Relaxed structures: Pm-3m MgAu(110) on Fm-3m Cu(100)

4 cells of MgAu(110) on 9 of Cu(100), with [1-1-2] along [011]; the film is strained by +0.8% and −5.0% in the plane and +2.1% along its normal. The learned potential PET-MAD placed the film on the substrate, for up to three pairs of terminations. DFT then relaxed up to 6 Å on each side of the interface, with the rest of the substrate held and the rest of the film rigid, and the same atoms of each slab alone.

The interface (20 Au, 63 Cu and 20 Mg atoms), relaxed in r2SCAN+rVV10:
103
Lattice="-7.5718 0 0 -2.5239 -7.5718 0 0 0 35.84" pbc="T T F"
Cu -7.572 -5.049 6.859
Cu -5.048 -5.049 6.859
Cu -2.524 -5.049 6.859
Cu -7.572 -2.525 6.859
Cu -5.048 -2.525 6.859
Cu -2.524 -2.525 6.859
Cu -5.048 -0.001 6.859
Cu -2.524 -0.001 6.859
Cu 0 -0.001 6.859
Cu -8.834 -6.311 8.577
Cu -6.311 -6.311 8.577
Cu -3.787 -6.311 8.577
Cu -6.311 -3.787 8.577
Cu -3.787 -3.787 8.577
Cu -1.263 -3.787 8.577
Cu -6.311 -1.263 8.577
Cu -3.787 -1.263 8.577
Cu -1.263 -1.263 8.577
Cu -7.571 -7.571 10.355
Cu -5.047 -7.571 10.355
Cu -2.523 -7.571 10.355
Cu -7.571 -5.047 10.355
Cu -5.047 -5.047 10.355
Cu -2.523 -5.047 10.355
Cu -7.571 -2.523 10.355
Cu -5.047 -2.523 10.355
Cu -2.523 -2.523 10.355
Cu -8.834 -6.31 12.109
Cu -6.31 -6.31 12.109
Cu -3.786 -6.31 12.109
Cu -6.31 -3.786 12.109
Cu -3.786 -3.786 12.109
Cu -1.262 -3.786 12.109
Cu -6.31 -1.262 12.109
Cu -3.786 -1.262 12.109
Cu -1.262 -1.262 12.109
Cu -10.092 -7.57 13.891
Cu -5.053 -5.054 13.881
Cu -2.522 -5.051 13.89
Cu -7.57 -5.05 13.891
Cu -7.566 -2.518 13.881
Cu -5.049 -2.522 13.891
Cu -2.525 -2.521 13.89
Cu -5.048 0 13.879
Cu -2.527 -0.002 13.891
Cu -8.822 -6.308 15.667
Cu -6.32 -6.324 15.68
Cu -3.793 -6.316 15.665
Cu -8.818 -3.772 15.654
Cu -6.309 -3.786 15.66
Cu -3.8 -3.8 15.654
Cu -3.797 -1.265 15.667
Cu -1.253 -1.256 15.665
Cu -6.299 -1.249 15.68
Cu -5.061 -5.099 17.439
Cu -2.517 -5.015 17.403
Cu -2.527 -2.555 17.403
Cu -7.556 -2.474 17.441
Cu -2.521 -7.527 17.459
Cu -7.574 -5.014 17.467
Cu -5.044 -2.56 17.466
Cu -5.047 -0.002 17.486
Cu -2.524 -0.045 17.458
Au -8.914 -5.925 19.549
Au -6.304 -3.794 19.491
Mg -6.279 -6.504 19.618
Au -3.703 -1.677 19.557
Mg -6.334 -1.09 19.617
Mg -3.76 -4.632 19.71
Mg -1.285 -2.983 19.704
Au -1.261 -0.024 19.764
Mg -7.571 -4.766 21.93
Mg -5.041 -2.84 21.931
Au -5.043 -0.016 21.892
Mg -2.511 -6.645 22.02
Au -5.038 -5.673 21.991
Au -2.52 -3.805 22.047
Au -7.574 -1.936 21.985
Mg -2.53 -0.965 22.023
Mg -6.306 -6.643 24.326
Au -8.83 -5.697 24.326
Mg -3.782 -4.75 24.326
Au -6.306 -3.804 24.326
Mg -1.258 -2.857 24.326
Au -3.782 -1.911 24.326
Mg -6.306 -0.964 24.326
Au -1.258 -0.018 24.326
Mg -2.519 -6.645 26.655
Au -5.043 -5.7 26.673
Mg -7.567 -4.752 26.655
Au -2.519 -3.807 26.673
Mg -5.043 -2.859 26.655
Au -7.567 -1.914 26.673
Mg -2.519 -0.966 26.655
Au -5.043 -0.021 26.673
Au -8.825 -5.703 28.903
Au -6.301 -3.81 28.903
Au -3.777 -1.917 28.903
Au -1.253 -0.024 28.903
Mg -6.301 -6.648 29.095
Mg -3.777 -4.755 29.095
Mg -1.253 -2.862 29.095
Mg -6.301 -0.969 29.095

The strained slab of Pm-3m MgAu(110) alone (20 Au and 20 Mg atoms), relaxed in r2SCAN+rVV10:
40
Lattice="-7.5718 0 0 -2.5239 -7.5718 0 0 0 23.04" pbc="T T F"
Mg -6.304 -6.645 6.686
Mg -3.78 -4.752 6.683
Mg -1.255 -2.862 6.683
Mg -6.302 -0.969 6.686
Au -8.831 -5.703 6.957
Au -6.303 -3.807 6.959
Au -3.776 -1.911 6.957
Au -1.255 -0.021 6.956
Au -5.043 -5.695 9.148
Au -2.52 -3.805 9.147
Au -7.568 -1.914 9.148
Au -5.044 -0.019 9.148
Mg -2.52 -6.645 9.226
Mg -7.568 -4.752 9.225
Mg -5.043 -2.856 9.225
Mg -2.519 -0.963 9.226
Mg -6.309 -6.639 11.529
Au -8.833 -5.693 11.529
Mg -3.785 -4.746 11.529
Au -6.309 -3.8 11.529
Mg -1.261 -2.853 11.529
Au -3.785 -1.907 11.529
Mg -6.309 -0.96 11.529
Au -1.261 -0.014 11.529
Mg -2.521 -6.641 13.858
Au -5.046 -5.696 13.876
Mg -7.569 -4.748 13.858
Au -2.522 -3.803 13.876
Mg -5.045 -2.855 13.858
Au -7.57 -1.91 13.876
Mg -2.522 -0.962 13.858
Au -5.046 -0.017 13.876
Au -8.828 -5.699 16.106
Au -6.304 -3.806 16.106
Au -3.78 -1.913 16.106
Au -1.256 -0.02 16.106
Mg -6.304 -6.644 16.297
Mg -3.78 -4.751 16.297
Mg -1.256 -2.858 16.297
Mg -6.304 -0.965 16.297
